Relaxed crystal structures

SmMoO4F (P21/c), relaxed in r2SCAN:
{"group": "P2_1/c", "cell": {"a": 5.283, "b": 12.489, "c": 6.785, "beta": 112.85}, "sites": [["Sm", "4e", 0.1384, 0.0529, 0.2994], ["Mo", "4e", 0.4219, 0.1425, 0.8699], ["O", "4e", 0.1955, 0.0666, 0.9597], ["O", "4e", 0.2686, 0.653, 0.4127], ["O", "4e", 0.3081, 0.227, 0.2923], ["O", "4e", 0.4918, 0.0693, 0.6666], ["F", "4e", 0.0487, 0.5988, 0.9622]]}

SmGaO3 (Pnma), relaxed in r2SCAN:
{"group": "Pnma", "cell": {"a": 5.535, "b": 7.651, "c": 5.358}, "sites": [["Sm", "4c", 0.0561, 0.25, 0.4859], ["Ga", "4a", 0, 0, 0], ["O", "4c", 0.4759, 0.25, 0.59], ["O", "8d", 0.2043, 0.5475, 0.7045]]}

RbSm3F10 (Fm-3m), relaxed in r2SCAN:
{"group": "Fm-3m", "cell": {"a": 11.871}, "sites": [["Rb", "8c", 0.25, 0.25, 0.25], ["Sm", "24e", 0.2604, 0, 0], ["F", "32f", 0.3892, 0.3892, 0.3892], ["F", "48h", 0, 0.1659, 0.1659]]}
